Relaxed structures: Fm-3m PtIn2(110) on P-4m2 InGaSb2(100) [zincblende (110)]

1 cell of PtIn2(110) on 1 of InGaSb2(100), with [1-10] along [010]; the film is strained by +0.0% and −1.6% in the plane and +1.1% along its normal. The learned potential PET-MAD placed the film on the substrate, for up to three pairs of terminations. DFT then relaxed up to 6 Å on each side of the interface, with the rest of the substrate held and the rest of the film rigid, and the same atoms of each slab alone.

The interface (5 Ga, 17 In, 6 Pt and 10 Sb atoms), relaxed in r2SCAN+rVV10:
38
Lattice="4.4447 0 0 0 6.3882 0 0 0 48" pbc="T T F"
Sb 4.442 1.559 6.936
Ga 2.219 2.757 7.796
In 0.003 0.079 9.369
Sb 2.222 4.736 9.529
Sb 0 1.708 11.696
Ga 2.222 3.194 11.696
In 0 0 13.919
Sb 2.222 4.681 13.919
Sb 0 1.708 16.141
Ga 2.222 3.194 16.141
In 0 0 18.363
Sb 2.222 4.681 18.363
Sb 0 1.708 20.586
Ga 2.222 3.194 20.586
In 4.442 0.001 22.831
Sb 2.22 4.685 22.781
Ga 2.218 3.148 24.945
Sb 4.44 1.686 25.078
Sb 2.216 4.701 27.099
In 4.439 0.11 27.426
In 2.216 3.22 29.599
Pt 4.438 1.575 29.71
In 2.216 0.062 29.789
In 4.438 3.18 31.903
Pt 2.216 4.817 31.922
In 4.438 0.035 32.05
In 2.216 3.27 34.198
Pt 4.438 1.644 34.254
In 2.216 6.375 34.255
In 4.437 0.051 36.521
In 4.439 3.2 36.523
Pt 2.216 4.82 36.522
In 2.216 0.016 38.779
Pt 4.437 1.62 38.814
In 2.214 3.229 38.773
Pt 2.213 4.814 40.969
In 4.435 3.238 41.102
In 4.435 6.387 41.102

The slab of P-4m2 InGaSb2(100) [zincblende (110)] alone (5 Ga, 5 In and 10 Sb atoms), relaxed in r2SCAN+rVV10:
20
Lattice="4.4447 0 0 0 6.3882 0 0 0 33.6" pbc="T T F"
Sb 4.442 1.559 6.536
Ga 2.219 2.757 7.396
In 0.003 0.079 8.969
Sb 2.222 4.736 9.129
Sb 0 1.708 11.296
Ga 2.222 3.194 11.296
In 0 0 13.519
Sb 2.222 4.681 13.519
Sb 0 1.708 15.741
Ga 2.222 3.194 15.741
In 0 0 17.963
Sb 2.222 4.681 17.963
Sb 0 1.708 20.186
Ga 2.222 3.194 20.186
Sb 2.219 4.669 22.413
In 4.441 6.386 22.407
Sb 4.44 1.739 24.634
Ga 2.217 3.243 24.688
In 4.438 5.936 26.334
Sb 2.216 4.441 27.069

The strained slab of Fm-3m PtIn2(110) alone (12 In and 6 Pt atoms), relaxed in r2SCAN+rVV10:
18
Lattice="4.4447 0 0 0 6.3882 0 0 0 25.6" pbc="T T F"
In 2.215 0.007 7.018
In 2.215 3.195 7.019
Pt 4.438 1.601 7.192
Pt 2.216 4.796 9.31
In 4.438 0.035 9.395
In 4.438 3.17 9.394
In 2.216 3.24 11.642
In 2.216 6.355 11.642
Pt 4.438 1.604 11.657
In 4.438 0.029 13.929
In 4.439 3.179 13.931
Pt 2.216 4.798 13.93
Pt 4.437 1.599 16.222
In 2.214 3.208 16.181
In 2.216 6.382 16.187
Pt 2.213 4.793 18.377
In 4.435 3.217 18.509
In 4.435 6.365 18.51

The interface (5 Ga, 17 In, 6 Pt and 10 Sb atoms), relaxed in r2SCAN+rVV10:
38
Lattice="4.4447 0 0 0 6.3882 0 0 0 48" pbc="T T F"
Sb 2.215 4.46 7.042
In 4.438 5.939 7.793
Ga 2.228 3.246 9.425
Sb 0.003 1.752 9.485
In 0 0 11.702
Sb 2.222 4.681 11.702
Sb 0 1.708 13.924
Ga 2.222 3.194 13.924
In 0 0 16.147
Sb 2.222 4.681 16.147
Sb 0 1.708 18.369
Ga 2.222 3.194 18.369
In 0 0 20.591
Sb 2.222 4.681 20.591
Sb 4.443 1.707 22.807
Ga 2.22 3.189 22.822
In 4.442 6.306 24.958
Sb 2.22 4.629 25.07
Sb 4.442 1.698 27.133
Ga 2.22 3.34 27.444
In 4.443 0.03 29.495
Pt 2.221 4.756 29.529
In 4.443 3.272 29.735
Pt 4.444 1.606 31.846
In 2.221 6.354 31.769
In 2.221 3.217 31.934
In 4.444 0.06 34.098
In 4.444 3.177 34.15
Pt 2.222 4.829 34.139
In 2.223 0.001 36.414
Pt 4.444 1.62 36.414
In 2.221 3.24 36.412
In 4.443 0.03 38.665
In 0 3.204 38.671
Pt 2.221 4.809 38.706
Pt 4.441 1.615 40.861
In 2.219 0.039 40.993
In 2.219 3.188 40.994

The slab of P-4m2 InGaSb2(100) [zincblende (110)] alone (5 Ga, 5 In and 10 Sb atoms), relaxed in r2SCAN+rVV10:
20
Lattice="4.4447 0 0 0 6.3882 0 0 0 33.6" pbc="T T F"
Sb 2.215 4.46 6.524
In 4.438 5.939 7.274
Ga 2.228 3.246 8.906
Sb 0.003 1.752 8.966
In 0 0 11.184
Sb 2.222 4.681 11.184
Sb 0 1.708 13.406
Ga 2.222 3.194 13.406
In 0 0 15.628
Sb 2.222 4.681 15.628
Sb 0 1.708 17.851
Ga 2.222 3.194 17.851
In 0 0 20.073
Sb 2.222 4.681 20.073
Sb 4.442 1.673 22.344
Ga 2.22 3.171 22.259
Sb 2.218 4.704 24.452
In 4.441 0.035 24.668
Ga 2.217 2.728 26.203
Sb 4.439 1.547 27.083
